Relaxed surfaces of Ge2Sb2S7 (Fdd2)

Miller indices refer to the conventional cell with roughly a = 10.1 Å, b = 35.7 Å, c = 9.2 Å. A slab's termination, or an adsorbate's site, needn't be the most stable one. Unless it was free, the lattice is the bulk crystal's, which may come from another functional.

A (111) slab (16 Ge, 56 S and 16 Sb atoms), relaxed in r2SCAN with the first 26 atoms held:
88
Lattice="13.4937 0 0 -3.3094 17.7977 0 0 0 27.5268" pbc="T T F"
S -0.758 6.39 11.52
S 5.989 6.39 11.52
Ge 2.611 3.483 11.781
Ge 9.357 3.483 11.781
Ge -0.763 4.216 11.922
Ge 5.984 4.216 11.922
Sb 3.583 6.798 12.018
Sb 10.33 6.798 12.018
S 0.35 12.614 12.17
S 7.097 12.614 12.17
S 0.902 3.51 13.232
S 7.649 3.51 13.232
S 4.276 3.651 13.259
S 11.022 3.651 13.259
S 4.838 9.981 13.363
S 11.585 9.981 13.363
Ge -1.102 11.999 13.763
Ge 5.645 11.999 13.763
S 3.958 13.401 14.031
S 10.705 13.401 14.031
Sb -1.515 15.057 15.336
Sb 5.231 15.057 15.336
S 3.274 16.526 15.333
S 10.021 16.526 15.333
S 0.286 12.116 15.509
S 7.033 12.116 15.509
S 3.604 14.483 7.619
Ge 4.79 12.53 7.74
S -1.479 14.491 7.677
Sb 5.081 16.134 8.621
S 6.82 13.368 8.709
S 0.047 13.568 8.727
S -3.147 17.732 8.679
S 3.248 17.782 8.773
Sb -1.035 16.51 9.013
S 6.003 3.13 10.007
S 12.775 3.154 9.979
S 4.013 12.011 10.308
S 2.64 5.209 10.398
S 9.384 5.209 10.399
S 3.339 8.597 10.372
S 10.024 8.601 10.39
S 10.665 12.039 10.442
S 2.627 1.622 10.609
S 9.351 1.62 10.594
Ge 5.753 13.453 10.612
Ge -1.105 13.416 10.661
Sb 0.206 1.044 10.856
Sb 6.944 1.04 10.927
Sb 5.298 9.941 10.92
Sb -1.537 10.002 10.901
S 4.917 15.438 11.024
S -1.81 15.452 11.145
S 12.638 1.85 16.54
S 5.929 2.001 16.545
S 10.148 7.333 16.645
S 3.858 10.668 16.701
S 9.304 4.048 16.904
S 2.51 0.403 17.085
S 9.251 0.46 17.132
S 2.546 4.036 17.067
Sb -1.397 8.747 17.076
S 10.702 10.761 17.071
Ge 5.528 12.037 17.178
Ge -1.095 12.151 17.286
Sb 5.052 8.673 17.54
Sb -3.187 17.6 17.492
Sb 3.545 17.692 17.466
S 4.794 14.082 17.589
S -1.953 14.166 17.607
S 2.887 7.583 17.842
S -0.755 5.136 17.983
Ge 2.518 2.221 18.323
Ge 9.262 2.342 18.301
S 5.766 5.235 18.275
Ge 12.649 2.982 18.43
Sb 10.354 5.681 18.437
Ge 5.866 3.025 18.5
S 6.732 11.053 18.842
Sb 3.377 5.439 18.923
S 0.296 11.739 18.977
S -1.326 8.436 19.518
S 5.353 9.798 19.716
S 0.8 2.25 19.764
S 4.196 2.289 19.805
S 7.574 2.381 19.779
S 10.926 2.506 19.781
Ge -0.054 10.041 20.42

A (100) slab (12 Ge, 42 S and 12 Sb atoms), relaxed in r2SCAN:
66
Lattice="9.4505 0 0 -4.7252 17.4752 0 0 0 30.6604" pbc="T T F"
S -3.247 13.54 7.086
Ge -1.651 12.338 7.385
S -1.688 10.166 7.495
S 0.462 13.068 7.492
Sb 0.723 9.791 7.989
S 0.498 7.427 8.509
Ge 0.922 12.825 9.685
S 3.081 13.398 9.689
S 0.616 10.706 10.288
S 7.038 6.039 10.48
Sb 1.282 16.16 10.524
S 7.464 2.343 10.798
Sb -0.241 7.183 10.829
S -0.238 14.228 10.93
S 0.734 4.933 11.092
Ge 8.079 4.35 11.475
S 4.546 0.246 11.698
Ge 3.347 13.704 11.907
S 5.522 13.255 12.082
S 2.794 15.774 12.453
S 4.507 3.524 12.736
Sb 6.171 1.708 12.831
Sb 3.712 10.396 12.91
S 2.181 12.312 13.168
S 5.12 7.014 13.376
S 7.865 4.485 13.72
Ge 5.699 4.951 13.934
S 2.159 8.958 14.139
Ge 5.702 12.959 14.305
S -1.575 13.411 14.506
S 5.156 10.892 14.872
S 2.147 5.646 15.161
Sb -3.354 16.261 15.292
Sb 3.734 7.523 15.368
S 4.51 14.384 15.5
S 2.793 2.155 15.789
S 5.513 4.674 16.154
Ge 3.339 4.221 16.355
S 9.247 0.22 16.522
Ge -1.389 13.689 16.727
S 0.778 13.223 16.94
S -1.968 15.752 17.284
S -0.182 3.575 17.492
Sb 1.349 1.659 17.75
Sb -0.917 10.446 17.83
S -2.581 12.262 17.925
S 0.431 7.037 18.208
S 3.159 4.517 18.578
Ge 0.985 4.966 18.754
S 6.909 8.984 18.963
Ge 0.991 13.087 19.185
S 3.097 13.671 19.569
S 6.85 5.49 19.73
Sb 2.121 15.92 19.831
S 0.376 11.081 19.863
Sb -1.081 7.423 20.136
S -0.05 14.776 20.18
S 7.704 1.968 20.372
Ge 8.009 4.088 20.975
S 0.718 4.661 20.971
S 2.86 16.165 22.151
Sb 7.811 1.053 22.671
S 5.4 1.429 23.165
S 7.55 4.331 23.168
Ge 5.437 3.6 23.275
S 3.841 4.802 23.574

A (111) slab (8 Ge, 28 S and 8 Sb atoms), relaxed in r2SCAN with the first 16 atoms held:
44
Lattice="6.7469 0 0 -3.3094 17.7977 0 0 0 27.423" pbc="T T F"
Sb 0.209 1.051 11.31
Sb -1.451 9.948 11.315
S -1.844 15.394 11.373
S -0.758 6.39 11.921
Ge 2.611 3.483 12.181
Ge -0.763 4.216 12.323
Sb 3.583 6.798 12.419
S 0.35 12.614 12.57
S 0.902 3.51 13.632
S 4.276 3.651 13.66
S 4.838 9.981 13.763
Ge -1.102 11.999 14.164
S 3.958 13.401 14.431
Sb -1.515 15.057 15.737
S 3.274 16.526 15.733
S 0.286 12.116 15.909
S -1.668 11.228 6.687
Ge -1.518 12.892 7.817
S 3.9 14.631 7.799
Sb -1.466 16.247 9.071
S 3.373 17.787 9.125
S 0.223 13.365 9.157
S 6.016 3.136 10.398
S 2.64 5.205 10.799
S 3.333 8.592 10.783
S 4.001 11.986 10.754
S 2.618 1.611 11.008
Ge -1.04 13.377 11.009
S 3.767 10.636 16.869
S 5.968 2.14 16.967
S 2.555 0.731 17.299
Ge -1.305 11.964 17.523
S 2.658 4.395 17.729
Sb 0.221 0.018 17.793
Sb -1.56 8.845 17.763
S -1.937 14.027 17.997
Ge 2.612 2.424 18.732
S -0.763 5.279 18.928
Ge 5.979 3.057 18.979
S -0.523 10.657 19.14
S 3.38 7.929 19.161
Sb 3.66 5.563 19.711
S 0.924 2.264 20.204
S 4.284 2.283 20.22

A (001) slab (12 Ge, 42 S and 12 Sb atoms), relaxed in r2SCAN with the first 31 atoms held:
66
Lattice="9.6317 0 0 -4.8159 17.4752 0 0 0 29.456" pbc="T T F"
S 1.44 5.422 11.865
S 2.408 8.738 11.876
S 3.376 12.053 11.865
S 0.806 1.938 12.476
S 4.01 15.537 12.476
S 7.656 4.297 12.866
S -2.84 13.178 12.866
Ge 0.238 3.996 13.049
Ge 4.578 13.48 13.049
Sb 1.208 7.296 13.448
Sb 3.608 10.18 13.448
S 4.816 0 14.239
S 3.848 3.316 14.228
S 0.968 14.16 14.228
S 3.214 6.8 14.839
S 1.602 10.675 14.839
S 0.432 4.441 15.228
S 4.384 13.034 15.228
Ge 2.645 4.742 15.412
Ge 2.17 12.733 15.412
Sb 3.616 1.442 15.81
Sb 1.2 16.033 15.81
S 6.255 5.422 16.59
S -2.408 8.738 16.601
S -1.44 12.053 16.59
S 5.621 1.938 17.202
S -0.806 15.537 17.202
S 2.84 4.297 17.591
S 1.976 13.178 17.591
Ge 5.053 3.996 17.774
Ge -0.238 13.48 17.774
S 6.245 5.417 7.063
S -1.429 12.058 7.063
S -2.408 8.738 7.151
S 4.866 1.947 7.642
S -0.05 15.529 7.642
Ge 5.469 3.767 8.265
Ge -0.653 13.708 8.265
Sb 6.064 7.254 8.714
Sb -1.248 10.221 8.714
S 0 0 9.514
S 8.646 3.312 9.497
S -3.83 14.163 9.497
S -1.542 6.795 10.085
S 6.358 10.681 10.085
S 5.274 4.48 10.384
S -0.458 12.995 10.384
Ge 7.479 4.764 10.693
Ge -2.663 12.711 10.693
Sb 8.426 1.426 11.077
Sb -3.61 16.049 11.077
Sb 6.197 7.22 18.239
Sb -1.381 10.255 18.239
S 8.403 2.973 18.497
S -3.587 14.502 18.497
S -1.322 6.597 19.455
S 6.138 10.878 19.455
S 0 0 19.62
S 5.423 4.423 19.944
Ge 7.702 4.537 19.919
Ge -2.886 12.939 19.919
S -0.607 13.053 19.944
Sb 7.883 1.522 20.403
Sb -3.067 15.953 20.403
S 8.425 3.576 21.784
S -3.609 13.899 21.784
